Relaxed structures from a DFT study of these cases:
- MoCl5 adsorbed on a full inhibitor layer of HCOOH (bound by HCOOH + OH* → CHO2* + H2O; 4.1 per nm²) on amorphous SiO2 with 4.1 OH per nm²
- the reaction [CHO2]* + MoCl5 → Cl* + [CHO2]MoCl4 at a full inhibitor layer of HCOOH (bound by HCOOH + OH* → CHO2* + H2O; 4.1 per nm²) on amorphous SiO2 with 4.1 OH per nm²
- MoCl5 adsorbed on a full inhibitor layer of HCOOH (bound by HCOOH + OH* → CHO2* + H2O; 4.1 per nm²), less one molecule per cell, on amorphous SiO2 with 4.1 OH per nm²
- the reaction [CHO2]* + MoCl5 → Cl* + [CHO2]MoCl4 at a full inhibitor layer of HCOOH (bound by HCOOH + OH* → CHO2* + H2O; 4.1 per nm²), less one molecule per cell, on amorphous SiO2 with 4.1 OH per nm²
- the reaction O-H* + MoCl5 → O-MoCl4* + HCl at a full inhibitor layer of HCOOH (bound by HCOOH + OH* → CHO2* + H2O; 4.1 per nm²), less one molecule per cell, on amorphous SiO2 with 4.1 OH per nm²

They can include metastable forms and reference structures, such as a clean host or a free molecule. Learned potentials proposed many of the starting structures, and made any amorphous part.

A slab (C6Cl5H12MoO66Si29, net moment 1 μB), relaxed in r2SCAN+rVV10 with the first 34 atoms held:
119
Lattice="12.0481 0 0 -0.1842 12.0409 0 0 0 27.5" pbc="T T F"
H 6.495 8.504 6
H 1.397 2.37 6.221
H 5.891 4.253 6.189
H 11.44 11.547 6.235
O 0.269 11.591 6.618
O 0.771 2.226 6.933
O 8.161 3.645 7.092
H 10.633 4.226 7.212
Si 6.606 3.958 7.436
Si 6.571 8.685 7.449
Si 0.771 0.764 7.654
O 7.192 10.182 7.743
H 2.94 4.14 7.884
Si 9.444 3.98 8.027
O 5.941 2.668 8.148
O 7.549 7.546 8.092
O 5.076 8.57 8.086
O 2.237 0.405 8.21
O 6.488 5.182 8.481
O 9.145 0.083 8.704
O 11.695 0.874 8.784
O 9.067 5.368 8.81
O 3.884 10.753 8.875
O 9.703 2.679 8.951
Si 7.654 6.183 8.968
Si 7.948 10.878 9
Si 3.326 0.06 9.347
Si 10.2 1.178 9.301
Si 4.285 9.267 9.312
O 8.806 9.659 9.647
O 2.968 8.441 9.835
O 6.863 11.426 10.101
O 5.329 9.28 10.562
O 2.308 11.819 10.685
Si 3.007 4.297 9.327
O 2.991 5.892 9.462
O 4.469 1.165 9.657
Si 5.353 2.519 9.661
O 4.381 3.755 9.984
O 1.803 3.572 10.133
O 7.32 6.432 10.528
Si 2.833 7.022 10.576
O 6.522 2.618 10.795
O 10.323 1.107 10.908
Si 9.192 9.486 11.224
O 1.392 6.789 11.285
O 11.727 3.287 11.527
O 4.125 7.025 11.572
O 10.656 10.036 11.551
Si 1.3 3.316 11.655
O 9.004 7.969 11.728
Si 7.102 11.494 11.7
O 9.019 3.195 11.758
Si 10.44 2.395 11.894
Si 4.966 8.386 11.911
Si 7.588 2.455 11.999
Si 7.672 7.074 11.959
Si 1.995 0.288 12.137
O 7.919 0.873 12.099
O 8.156 10.362 12.092
O 1.95 1.923 12.213
O 0.304 11.825 12.338
O 6.402 7.94 12.514
O 1.701 4.582 12.608
O 5.832 11.29 12.689
Si 1.183 6.123 12.765
O 3.997 9.238 12.88
Si 11.393 10.653 12.857
O 8.021 5.961 13.081
O 2.765 11.598 13.227
O 10.692 1.907 13.407
O 11.711 6.116 13.376
O 0.178 9.399 13.436
O 7.083 2.832 13.497
O 1.924 7.243 13.688
O 10.32 11.338 13.903
Si 3.342 10.267 13.952
Si 5.874 11.322 14.317
Si 1.138 8.498 14.383
Si 10.247 0.799 14.479
Si 8.374 6.082 14.65
O 7.156 10.328 14.712
O 6.186 0.769 14.849
Si 7.306 1.928 14.834
O 8.73 1.155 14.913
Si 11.268 6.565 14.886
O 9.71 6.971 14.876
O 2.289 9.49 14.9
O 4.546 10.7 14.937
O 5.633 5.346 15.042
O 8.719 4.577 15.223
O 0.977 0.034 15.331
O 7.18 6.927 15.429
O 0.124 7.791 15.439
O 1.544 4.863 15.509
C 5.937 6.408 15.507
H 8.54 9.382 15.829
O 11.096 1.059 15.875
O 11.426 5.29 15.939
C 7.757 10.142 15.858
H 5.261 7.082 16.048
C 0.275 0.58 16.137
C 0.547 4.656 16.139
H 4.971 2.7 16.202
O 7.036 2.765 16.205
C 8.972 4.437 16.569
C 5.83 3.065 16.782
H 9.406 3.454 16.776
O 7.469 10.777 16.862
H 0.458 3.926 16.954
H 0.551 0.769 17.18
O 8.747 5.291 17.367
Cl 10.518 10.258 17.515
O 5.765 3.661 17.805
Cl 8.988 0.779 18.431
Cl 8.073 8.377 18.488
Mo 8.567 10.576 18.83
Cl 6.538 10.995 19.807
Cl 9.654 10.328 20.763

A slab (C6Cl5H12MoO66Si29, net moment 1 μB), relaxed in r2SCAN+rVV10 with the first 34 atoms held:
119
Lattice="12.0481 0 0 -0.1842 12.0409 0 0 0 27.5" pbc="T T F"
H 6.495 8.504 6
H 1.397 2.37 6.221
H 5.891 4.253 6.189
H 11.44 11.547 6.235
O 0.269 11.591 6.618
O 0.771 2.226 6.933
O 8.161 3.645 7.092
H 10.633 4.226 7.212
Si 6.606 3.958 7.436
Si 6.571 8.685 7.449
Si 0.771 0.764 7.654
O 7.192 10.182 7.743
H 2.94 4.14 7.884
Si 9.444 3.98 8.027
O 5.941 2.668 8.148
O 7.549 7.546 8.092
O 5.076 8.57 8.086
O 2.237 0.405 8.21
O 6.488 5.182 8.481
O 9.145 0.083 8.704
O 11.695 0.874 8.784
O 9.067 5.368 8.81
O 3.884 10.753 8.875
O 9.703 2.679 8.951
Si 7.654 6.183 8.968
Si 7.948 10.878 9
Si 3.326 0.06 9.347
Si 10.2 1.178 9.301
Si 4.285 9.267 9.312
O 8.806 9.659 9.647
O 2.968 8.441 9.835
O 6.863 11.426 10.101
O 5.329 9.28 10.562
O 2.308 11.819 10.685
Si 3.009 4.298 9.329
O 3.021 5.895 9.446
O 4.471 1.162 9.656
Si 5.355 2.516 9.658
O 4.374 3.744 9.987
O 1.797 3.616 10.163
O 7.318 6.438 10.527
Si 2.863 7.018 10.561
O 6.531 2.626 10.778
O 10.317 1.094 10.907
Si 9.196 9.479 11.219
O 1.412 6.796 11.255
O 11.718 3.266 11.54
O 10.672 10.016 11.515
O 4.14 7.023 11.57
Si 1.287 3.315 11.674
O 9.007 7.964 11.731
Si 7.101 11.482 11.708
O 9.023 3.184 11.765
Si 10.434 2.37 11.909
Si 4.974 8.389 11.917
Si 7.583 2.455 11.99
Si 7.673 7.07 11.961
Si 1.993 0.289 12.136
O 7.903 0.873 12.09
O 8.173 10.363 12.09
O 1.954 1.927 12.214
O 0.296 11.833 12.314
O 6.41 7.942 12.521
O 1.638 4.589 12.653
Si 1.147 6.141 12.712
O 5.853 11.256 12.718
Si 11.397 10.647 12.818
O 3.984 9.228 12.876
O 8.024 5.94 13.063
O 2.751 11.587 13.227
O 11.648 6.213 13.254
O 10.686 1.864 13.417
O 0.21 9.397 13.381
O 7.064 2.847 13.475
O 1.888 7.187 13.72
O 10.299 11.292 13.858
Si 3.347 10.267 13.953
Si 1.135 8.502 14.359
Si 5.886 11.324 14.354
Si 10.196 0.74 14.455
Si 8.397 5.938 14.628
O 5.504 5.341 14.719
O 6.117 0.807 14.824
Si 7.265 1.93 14.801
Si 11.252 6.593 14.788
O 7.173 10.404 14.841
O 8.676 1.114 14.856
O 9.687 6.891 14.897
O 2.291 9.47 14.894
O 4.538 10.697 14.942
O 8.886 4.414 15.045
O 0.896 0.002 15.267
O 0.069 7.823 15.398
C 5.898 6.196 15.453
O 7.198 6.581 15.547
O 11.679 5.227 15.649
O 10.99 0.924 15.897
C 0.215 0.531 16.103
O 7.043 2.84 16.138
H 5.281 6.783 16.144
C 7.606 10.374 16.12
H 8.397 9.621 16.237
C 9.277 4.183 16.338
H 9.667 3.165 16.448
C 0.4 5.129 16.71
O 7.186 11.076 16.993
H 0.536 0.76 17.125
Cl 3.011 2.237 17.125
O 0.71 4.03 17.13
O 9.227 5.006 17.2
H 0.738 6.063 17.168
H 6.049 1.457 17.312
C 6.41 2.493 17.306
Cl 3.347 5.415 17.696
O 6.303 3.275 18.193
Mo 2.272 3.665 18.785
Cl 0.673 2.125 19.399
Cl 1.004 5.262 19.862
Cl 3.802 3.245 20.298

A slab (C6Cl5H12MoO66Si29, net moment 1 μB), relaxed in r2SCAN+rVV10 with the first 34 atoms held:
119
Lattice="12.0481 0 0 -0.1842 12.0409 0 0 0 27.5" pbc="T T F"
H 6.495 8.504 6
H 1.397 2.37 6.221
H 5.891 4.253 6.189
H 11.44 11.547 6.235
O 0.269 11.591 6.618
O 0.771 2.226 6.933
O 8.161 3.645 7.092
H 10.633 4.226 7.212
Si 6.606 3.958 7.436
Si 6.571 8.685 7.449
Si 0.771 0.764 7.654
O 7.192 10.182 7.743
H 2.94 4.14 7.884
Si 9.444 3.98 8.027
O 5.941 2.668 8.148
O 7.549 7.546 8.092
O 5.076 8.57 8.086
O 2.237 0.405 8.21
O 6.488 5.182 8.481
O 9.145 0.083 8.704
O 11.695 0.874 8.784
O 9.067 5.368 8.81
O 3.884 10.753 8.875
O 9.703 2.679 8.951
Si 7.654 6.183 8.968
Si 7.948 10.878 9
Si 3.326 0.06 9.347
Si 10.2 1.178 9.301
Si 4.285 9.267 9.312
O 8.806 9.659 9.647
O 2.968 8.441 9.835
O 6.863 11.426 10.101
O 5.329 9.28 10.562
O 2.308 11.819 10.685
Si 3.008 4.298 9.326
O 2.992 5.893 9.462
O 4.469 1.165 9.657
Si 5.354 2.519 9.662
O 4.382 3.755 9.983
O 1.803 3.573 10.132
O 7.321 6.433 10.528
Si 2.833 7.022 10.576
O 6.522 2.617 10.797
O 10.323 1.107 10.907
Si 9.192 9.485 11.224
O 1.392 6.788 11.285
O 11.726 3.288 11.52
O 10.656 10.037 11.548
O 4.125 7.026 11.573
Si 1.299 3.317 11.653
O 9.004 7.969 11.728
Si 7.105 11.495 11.699
O 9.018 3.195 11.761
Si 10.44 2.396 11.892
Si 4.966 8.385 11.912
Si 7.588 2.454 12.003
Si 7.672 7.073 11.96
Si 1.995 0.289 12.136
O 7.923 0.873 12.095
O 8.157 10.362 12.093
O 1.948 1.924 12.21
O 0.304 11.827 12.34
O 6.404 7.942 12.513
O 1.696 4.582 12.608
O 5.835 11.294 12.691
Si 1.181 6.122 12.764
O 3.998 9.242 12.877
Si 11.394 10.652 12.854
O 8.021 5.962 13.081
O 2.762 11.598 13.229
O 10.701 1.904 13.402
O 11.707 6.12 13.373
O 0.183 9.398 13.427
O 7.081 2.823 13.501
O 1.923 7.242 13.688
O 10.32 11.333 13.902
Si 3.34 10.266 13.952
Si 5.877 11.314 14.317
Si 1.138 8.497 14.38
Si 10.25 0.798 14.472
Si 8.371 6.072 14.652
O 7.145 10.294 14.715
Si 7.306 1.927 14.84
O 6.204 0.75 14.872
O 8.734 1.152 14.902
Si 11.262 6.567 14.883
O 9.704 6.97 14.877
O 2.29 9.487 14.9
O 4.544 10.7 14.937
O 5.607 5.362 14.978
O 8.737 4.564 15.204
O 0.116 7.797 15.434
O 0.776 12.012 15.366
O 1.545 4.88 15.499
C 5.93 6.379 15.517
O 7.183 6.894 15.456
O 11.102 1.061 15.865
O 11.426 5.294 15.938
H 8.477 9.333 15.885
C 7.742 10.141 15.864
C 0.268 0.563 16.147
C 0.55 4.664 16.131
H 5.277 7.02 16.122
O 7.003 2.81 16.171
C 8.984 4.404 16.547
H 9.417 3.416 16.738
O 7.496 10.855 16.828
H 0.466 3.929 16.941
H 0.545 0.783 17.184
H 5.867 1.47 17.263
C 6.212 2.513 17.253
O 8.761 5.242 17.362
Cl 10.378 10.307 17.626
O 5.958 3.334 18.07
Cl 8.981 0.903 18.451
Cl 7.941 8.468 18.575
Mo 8.426 10.691 18.873
Cl 6.276 11.206 19.459
Cl 9.274 10.531 20.912

A slab (C6H12O66Si29), relaxed in r2SCAN+rVV10 with the first 34 atoms held:
113
Lattice="12.0481 0 0 -0.1842 12.0409 0 0 0 25" pbc="T T F"
H 6.495 8.504 6
H 1.397 2.37 6.221
H 5.891 4.253 6.189
H 11.44 11.547 6.235
O 0.269 11.591 6.618
O 0.771 2.226 6.933
O 8.161 3.645 7.092
H 10.633 4.226 7.212
Si 6.606 3.958 7.436
Si 6.571 8.685 7.449
Si 0.771 0.764 7.654
O 7.192 10.182 7.744
H 2.94 4.14 7.884
Si 9.444 3.98 8.027
O 5.941 2.668 8.148
O 7.549 7.546 8.092
O 5.076 8.57 8.086
O 2.237 0.405 8.21
O 6.488 5.182 8.481
O 9.145 0.083 8.704
O 11.695 0.874 8.784
O 9.067 5.368 8.81
O 3.884 10.753 8.875
O 9.703 2.679 8.951
Si 7.654 6.183 8.968
Si 7.948 10.878 9.001
Si 3.326 0.06 9.347
Si 10.2 1.178 9.301
Si 4.285 9.267 9.312
O 8.806 9.659 9.647
O 2.968 8.441 9.835
O 6.863 11.426 10.101
O 5.329 9.28 10.562
O 2.308 11.819 10.685
Si 3 4.293 9.328
O 2.976 5.887 9.462
O 4.47 1.167 9.66
Si 5.353 2.522 9.663
O 4.375 3.755 9.984
O 1.798 3.562 10.137
O 7.324 6.415 10.537
Si 2.837 7.02 10.575
O 6.521 2.639 10.8
O 10.32 1.092 10.909
Si 9.205 9.48 11.217
O 1.4 6.797 11.294
O 10.687 9.996 11.529
O 11.732 3.26 11.553
O 4.136 7.019 11.56
Si 1.305 3.303 11.662
O 8.999 7.965 11.718
Si 7.105 11.482 11.705
O 9.033 3.183 11.759
Si 10.443 2.368 11.908
Si 4.955 8.391 11.906
Si 7.591 2.464 12.001
Si 7.657 7.087 11.959
Si 2.003 0.28 12.141
O 7.889 0.879 12.105
O 8.2 10.386 12.086
O 1.958 1.914 12.221
O 0.313 11.806 12.334
O 6.402 7.979 12.494
O 1.701 4.576 12.607
O 5.853 11.232 12.7
Si 1.188 6.116 12.764
Si 11.419 10.613 12.834
O 3.966 9.226 12.867
O 7.961 6.029 13.15
O 2.772 11.593 13.234
O 10.682 1.861 13.422
O 11.706 6.133 13.35
O 0.216 9.367 13.415
O 7.131 2.864 13.512
O 1.945 7.205 13.711
O 10.344 11.279 13.89
Si 3.353 10.262 13.955
Si 5.903 11.308 14.336
Si 1.165 8.473 14.384
Si 10.227 0.728 14.465
Si 8.274 6.377 14.698
O 6.13 0.802 14.775
Si 7.309 1.89 14.81
Si 11.229 6.601 14.842
O 9.709 7.114 14.793
O 7.227 10.437 14.795
O 8.71 1.078 14.892
O 2.298 9.482 14.908
O 4.565 10.671 14.933
O 5.405 6.098 14.965
O 0.993 0.106 15.295
O 7.176 7.44 15.327
C 5.863 7.128 15.371
O 0.134 7.776 15.435
O 1.343 4.718 15.498
O 8.352 4.986 15.565
H 5.184 3.385 15.841
H 5.286 7.945 15.825
O 11.037 0.937 15.904
O 11.25 5.3 15.877
C 0.261 0.571 16.123
C 0.306 4.561 16.077
C 7.623 10.338 16.087
O 7.111 2.717 16.201
H 8.519 9.71 16.165
C 6.028 3.465 16.542
H 0.123 3.795 16.842
C 8.65 5.075 16.902
O 7.064 10.87 17
H 0.546 0.758 17.166
H 8.767 4.078 17.331
O 6.029 4.143 17.521
O 8.762 6.112 17.482

A slab (C6Cl5H12MoO66Si29, net moment 1 μB), relaxed in r2SCAN+rVV10 with the first 34 atoms held:
119
Lattice="12.0481 0 0 -0.1842 12.0409 0 0 0 27.5" pbc="T T F"
H 6.495 8.504 6
H 1.397 2.37 6.221
H 5.891 4.253 6.189
H 11.44 11.547 6.235
O 0.269 11.591 6.618
O 0.771 2.226 6.933
O 8.161 3.645 7.092
H 10.633 4.226 7.212
Si 6.606 3.958 7.436
Si 6.571 8.685 7.449
Si 0.771 0.764 7.654
O 7.192 10.182 7.743
H 2.94 4.14 7.884
Si 9.444 3.98 8.027
O 5.941 2.668 8.148
O 7.549 7.546 8.092
O 5.076 8.57 8.086
O 2.237 0.405 8.21
O 6.488 5.182 8.481
O 9.145 0.083 8.704
O 11.695 0.874 8.784
O 9.067 5.368 8.81
O 3.884 10.753 8.875
O 9.703 2.679 8.951
Si 7.654 6.183 8.968
Si 7.948 10.878 9
Si 3.326 0.06 9.347
Si 10.2 1.178 9.301
Si 4.285 9.267 9.312
O 8.806 9.659 9.647
O 2.968 8.441 9.835
O 6.863 11.426 10.101
O 5.329 9.28 10.562
O 2.308 11.819 10.685
Si 3.001 4.292 9.328
O 3.01 5.888 9.45
O 4.477 1.164 9.662
Si 5.363 2.521 9.673
O 4.366 3.741 9.991
O 1.783 3.596 10.15
O 7.328 6.413 10.541
Si 2.855 7.018 10.563
O 6.516 2.669 10.829
O 10.312 1.081 10.909
Si 9.224 9.474 11.207
O 1.401 6.779 11.251
O 10.726 9.957 11.464
O 11.723 3.236 11.591
O 4.141 7.017 11.567
Si 1.294 3.294 11.667
O 9.007 7.962 11.72
Si 7.111 11.468 11.704
O 9.039 3.161 11.811
Si 10.44 2.326 11.946
Si 4.95 8.404 11.913
Si 7.58 2.466 12.043
Si 7.651 7.106 11.958
Si 2.009 0.277 12.145
O 7.852 0.879 12.096
O 8.244 10.405 12.076
O 1.969 1.917 12.22
O 0.319 11.798 12.307
O 6.418 8.032 12.468
O 1.678 4.573 12.633
Si 1.162 6.128 12.718
O 5.866 11.172 12.692
O 3.922 9.241 12.825
Si 11.45 10.572 12.775
O 7.905 6.063 13.18
O 2.769 11.603 13.248
O 11.691 6.137 13.314
O 0.277 9.333 13.329
O 10.7 1.784 13.446
O 7.148 2.856 13.572
O 1.943 7.169 13.691
O 10.349 11.182 13.82
H 3.823 5.049 13.974
Si 3.344 10.257 13.95
Si 5.9 11.279 14.327
Si 10.207 0.607 14.44
Si 1.18 8.46 14.356
O 6.092 0.781 14.725
H 0.34 3.972 14.735
Si 8.258 6.44 14.713
O 5.133 7.007 14.744
O 8.667 0.933 14.766
Si 7.31 1.822 14.834
Si 11.219 6.618 14.811
O 9.708 7.156 14.755
O 7.222 10.415 14.808
O 2.295 9.47 14.903
O 4.568 10.628 14.923
C 3.738 4.753 15.019
O 0.918 0.136 15.27
O 7.229 7.52 15.399
C 5.891 7.622 15.439
O 0.125 7.792 15.394
O 4.684 4.106 15.572
O 8.372 5.066 15.602
C 11.871 4.119 15.693
O 2.736 5.008 15.731
O 11.298 5.334 15.83
O 10.9 0.698 15.936
C 0.156 0.468 16.139
C 7.655 10.39 16.093
H 5.588 8.369 16.182
H 8.587 9.817 16.171
Cl 3.124 1.949 16.507
O 11.799 3.295 16.552
Cl 7.161 2.579 16.689
C 8.785 5.187 16.909
O 7.084 10.921 16.999
H 0.427 0.61 17.19
H 9.105 4.219 17.3
Mo 3.742 3.935 17.445
O 8.795 6.222 17.502
Cl 5.233 5.626 17.897
Cl 1.932 4.665 18.461
Cl 4.657 2.777 19.161

A slab (C5ClH11O64Si29), relaxed in r2SCAN+rVV10 with the first 34 atoms held:
110
Lattice="12.0481 0 0 -0.1842 12.0409 0 0 0 27.5" pbc="T T F"
H 6.495 8.504 6
H 1.397 2.37 6.221
H 5.891 4.253 6.189
H 11.44 11.547 6.235
O 0.269 11.591 6.618
O 0.771 2.226 6.933
O 8.161 3.645 7.092
H 10.633 4.226 7.212
Si 6.606 3.958 7.436
Si 6.571 8.685 7.449
Si 0.771 0.764 7.654
O 7.192 10.182 7.743
H 2.94 4.14 7.884
Si 9.444 3.98 8.027
O 5.941 2.668 8.148
O 7.549 7.546 8.092
O 5.076 8.57 8.086
O 2.237 0.405 8.21
O 6.488 5.182 8.481
O 9.145 0.083 8.704
O 11.695 0.874 8.784
O 9.067 5.368 8.81
O 3.884 10.753 8.875
O 9.703 2.679 8.951
Si 7.654 6.183 8.968
Si 7.948 10.878 9
Si 3.326 0.06 9.347
Si 10.2 1.178 9.301
Si 4.285 9.267 9.312
O 8.806 9.659 9.647
O 2.968 8.441 9.835
O 6.863 11.426 10.101
O 5.329 9.28 10.562
O 2.308 11.819 10.685
Si 3.005 4.296 9.328
O 3.025 5.895 9.427
O 4.473 1.161 9.654
Si 5.355 2.516 9.663
O 4.37 3.741 9.986
O 1.791 3.624 10.17
O 7.318 6.438 10.528
Si 2.869 7.012 10.549
O 6.518 2.63 10.799
O 10.305 1.092 10.91
O 1.417 6.781 11.237
Si 9.207 9.482 11.217
O 4.152 7.009 11.55
O 10.684 10.013 11.518
O 11.713 3.254 11.554
Si 1.283 3.311 11.681
O 9.006 7.968 11.728
Si 7.098 11.469 11.706
O 9.008 3.172 11.778
Si 10.422 2.363 11.92
Si 4.967 8.384 11.909
Si 7.565 2.453 12.021
Si 7.669 7.08 11.959
Si 1.999 0.285 12.142
O 7.864 0.867 12.12
O 8.201 10.381 12.086
O 1.959 1.924 12.215
O 0.303 11.825 12.321
O 6.407 7.955 12.516
O 1.637 4.585 12.661
Si 1.152 6.144 12.7
O 5.847 11.172 12.688
Si 11.396 10.646 12.828
O 3.949 9.201 12.857
O 8.008 5.961 13.078
O 2.764 11.58 13.226
O 11.664 6.219 13.254
O 10.664 1.864 13.432
O 0.196 9.394 13.404
O 7.067 2.85 13.517
O 1.908 7.194 13.696
Si 3.345 10.248 13.944
O 10.316 11.3 13.881
Si 5.903 11.25 14.325
Si 1.136 8.488 14.359
Si 10.191 0.745 14.484
Si 8.375 6.045 14.644
O 6.124 0.743 14.736
O 5.39 5.707 14.749
Si 7.239 1.891 14.829
Si 11.262 6.565 14.804
O 7.207 10.344 14.789
O 8.67 1.112 14.899
O 9.707 6.94 14.877
O 2.281 9.474 14.894
O 4.559 10.627 14.926
O 0.975 0.31 15.216
O 8.768 4.53 15.161
C 5.874 6.599 15.381
O 0.11 7.78 15.408
O 7.2 6.839 15.483
O 11.542 5.202 15.682
O 10.981 0.928 15.928
H 1.539 5.269 15.94
H 5.314 7.342 15.964
C 0.248 0.699 16.09
C 0.652 4.631 16.082
C 7.584 10.242 16.086
H 8.416 9.533 16.186
C 9.178 4.374 16.464
Cl 6.757 2.826 16.553
H 9.645 3.394 16.603
O 0.681 3.536 16.552
O 7.073 10.849 16.98
H 0.558 0.907 17.118
O 9.042 5.217 17.297

A slab (C5Cl5H12MoO65Si29, net moment 1 μB), relaxed in r2SCAN+rVV10 with the first 34 atoms held:
117
Lattice="12.0481 0 0 -0.1842 12.0409 0 0 0 27.5" pbc="T T F"
H 6.495 8.504 6
H 1.397 2.37 6.221
H 5.891 4.253 6.189
H 11.44 11.547 6.235
O 0.269 11.591 6.618
O 0.771 2.226 6.933
O 8.161 3.645 7.092
H 10.633 4.226 7.212
Si 6.606 3.958 7.436
Si 6.571 8.685 7.449
Si 0.771 0.764 7.654
O 7.192 10.182 7.743
H 2.94 4.14 7.884
Si 9.444 3.98 8.027
O 5.941 2.668 8.148
O 7.549 7.546 8.092
O 5.076 8.57 8.086
O 2.237 0.405 8.21
O 6.488 5.182 8.481
O 9.145 0.083 8.704
O 11.695 0.874 8.784
O 9.067 5.368 8.81
O 3.884 10.753 8.875
O 9.703 2.679 8.951
Si 7.654 6.183 8.968
Si 7.948 10.878 9
Si 3.326 0.06 9.347
Si 10.2 1.178 9.301
Si 4.285 9.267 9.312
O 8.806 9.659 9.647
O 2.968 8.441 9.835
O 6.863 11.426 10.101
O 5.329 9.28 10.562
O 2.308 11.819 10.685
Si 3.009 4.303 9.33
O 3.02 5.899 9.451
O 4.474 1.164 9.66
Si 5.358 2.519 9.663
O 4.375 3.746 9.986
O 1.797 3.62 10.167
O 7.32 6.441 10.529
Si 2.852 7.02 10.571
O 6.53 2.645 10.794
O 10.331 1.094 10.906
Si 9.208 9.479 11.213
O 1.407 6.768 11.273
O 10.695 10.003 11.475
O 11.738 3.262 11.577
O 4.131 7.03 11.579
Si 1.311 3.316 11.685
O 9.009 7.967 11.727
Si 7.112 11.48 11.707
O 9.046 3.182 11.774
Si 10.452 2.358 11.917
Si 4.964 8.399 11.918
Si 7.602 2.456 11.99
Si 7.665 7.088 11.963
Si 2.009 0.295 12.137
O 7.917 0.875 12.059
O 8.199 10.376 12.089
O 1.982 1.93 12.217
O 0.307 11.844 12.293
O 6.405 7.968 12.513
O 1.68 4.575 12.672
Si 1.174 6.125 12.748
O 5.875 11.266 12.733
Si 11.447 10.616 12.768
O 3.98 9.246 12.873
O 7.981 5.984 13.095
O 2.768 11.603 13.229
O 0.298 9.382 13.288
O 10.697 1.832 13.426
O 11.696 6.124 13.351
O 7.123 2.81 13.504
O 1.92 7.203 13.71
O 10.367 11.225 13.843
Si 3.348 10.278 13.958
Si 1.16 8.507 14.345
Si 10.241 0.662 14.438
Si 5.899 11.301 14.371
Si 8.372 6.061 14.663
O 8.698 0.966 14.79
Si 7.334 1.839 14.789
Si 11.241 6.629 14.841
O 9.688 7.005 14.838
O 7.172 10.358 14.841
O 6.135 0.782 14.871
O 2.29 9.494 14.901
O 4.543 10.692 14.949
H 11.114 3.638 15.062
O 0.969 0.126 15.242
O 5.747 5.196 15.207
O 8.823 4.652 15.273
O 0.053 7.895 15.363
O 7.201 6.871 15.527
C 5.996 6.279 15.661
H 8.182 4.101 15.765
C 11.767 4.132 15.788
O 10.995 0.86 15.896
O 11.64 5.426 15.915
C 0.244 0.548 16.102
O 7.286 2.761 16.141
C 7.636 10.32 16.11
Cl 3.292 2.814 16.221
H 5.296 6.901 16.231
H 8.416 9.553 16.205
O 0.509 3.48 16.45
Cl 2.658 5.97 16.604
O 7.251 11.032 16.991
H 0.536 0.733 17.14
H 6.101 1.611 17.384
C 6.666 2.55 17.356
Mo 2.235 4.036 17.846
O 6.783 3.339 18.231
Cl 0.55 5.086 18.94
Cl 1.788 2.077 19.014
Cl 3.961 4.497 19.188

A slab (C5Cl5H12MoO65Si29, net moment 1 μB), relaxed in r2SCAN+rVV10 with the first 34 atoms held:
117
Lattice="12.0481 0 0 -0.1842 12.0409 0 0 0 27.5" pbc="T T F"
H 6.495 8.504 6
H 1.397 2.37 6.221
H 5.891 4.253 6.189
H 11.44 11.547 6.235
O 0.269 11.591 6.618
O 0.771 2.226 6.933
O 8.161 3.645 7.092
H 10.633 4.226 7.212
Si 6.606 3.958 7.436
Si 6.571 8.685 7.449
Si 0.771 0.764 7.654
O 7.192 10.182 7.743
H 2.94 4.14 7.884
Si 9.444 3.98 8.027
O 5.941 2.668 8.148
O 7.549 7.546 8.092
O 5.076 8.57 8.086
O 2.237 0.405 8.21
O 6.488 5.182 8.481
O 9.145 0.083 8.704
O 11.695 0.874 8.784
O 9.067 5.368 8.81
O 3.884 10.753 8.875
O 9.703 2.679 8.951
Si 7.654 6.183 8.968
Si 7.948 10.878 9
Si 3.326 0.06 9.347
Si 10.2 1.178 9.301
Si 4.285 9.267 9.312
O 8.806 9.659 9.647
O 2.968 8.441 9.835
O 6.863 11.426 10.101
O 5.329 9.28 10.562
O 2.308 11.819 10.685
Si 3.001 4.303 9.332
O 2.985 5.897 9.468
O 4.471 1.165 9.658
Si 5.352 2.521 9.658
O 4.374 3.752 9.984
O 1.794 3.605 10.161
O 7.317 6.443 10.523
Si 2.843 7.025 10.585
O 6.533 2.634 10.778
O 10.333 1.097 10.909
Si 9.214 9.485 11.211
O 1.411 6.793 11.322
O 10.695 10.019 11.49
O 11.746 3.262 11.589
O 4.14 7.025 11.572
Si 1.32 3.314 11.687
O 9.021 7.971 11.712
Si 7.112 11.477 11.704
O 9.045 3.18 11.755
Si 10.455 2.363 11.923
Si 4.976 8.389 11.915
Si 7.605 2.457 11.972
Si 7.685 7.084 11.951
Si 2.015 0.294 12.144
O 7.905 0.872 12.091
O 8.203 10.377 12.087
O 1.995 1.927 12.21
O 0.32 11.832 12.33
O 6.417 7.953 12.511
O 1.711 4.576 12.662
O 5.867 11.234 12.71
Si 1.194 6.121 12.792
Si 11.423 10.629 12.797
O 3.989 9.221 12.884
O 8.043 5.968 13.055
O 2.783 11.596 13.228
O 10.672 1.857 13.437
O 11.737 6.086 13.436
O 0.242 9.383 13.353
O 7.108 2.837 13.475
O 1.936 7.209 13.756
O 10.345 11.276 13.857
Si 3.36 10.269 13.955
Si 5.915 11.281 14.347
Si 1.147 8.508 14.378
Si 10.243 0.713 14.484
Si 8.393 6.063 14.63
O 6.157 0.776 14.801
Si 7.318 1.876 14.76
O 5.657 5.378 14.771
O 9.703 6.999 14.84
O 7.211 10.371 14.805
O 8.717 1.097 14.904
H 11.945 3.785 14.934
Si 11.259 6.597 14.924
O 2.278 9.521 14.901
O 4.562 10.68 14.943
O 1.066 0.859 15.135
O 8.758 4.619 15.237
C 5.915 6.454 15.238
O 7.179 6.894 15.41
O 0.083 7.874 15.422
H 5.179 7.19 15.579
O 11.015 0.795 15.932
H 8.207 4.242 15.934
C 11.712 4.121 15.959
Cl 2.869 4.367 16.024
C 0.306 0.861 16.066
H 4.98 2.396 16.088
O 6.999 2.815 16.116
O 11.491 5.444 16.06
C 7.629 10.292 16.095
H 8.446 9.565 16.183
C 5.76 3.012 16.545
O 11.669 3.399 16.907
O 7.167 10.938 16.987
H 0.597 0.903 17.119
O 5.534 3.833 17.412
Cl 3.187 1.947 18.07
Cl 4.12 6.454 18.072
Mo 3.447 4.246 18.281
Cl 1.479 4.618 19.21
Cl 4.656 4.031 20.192
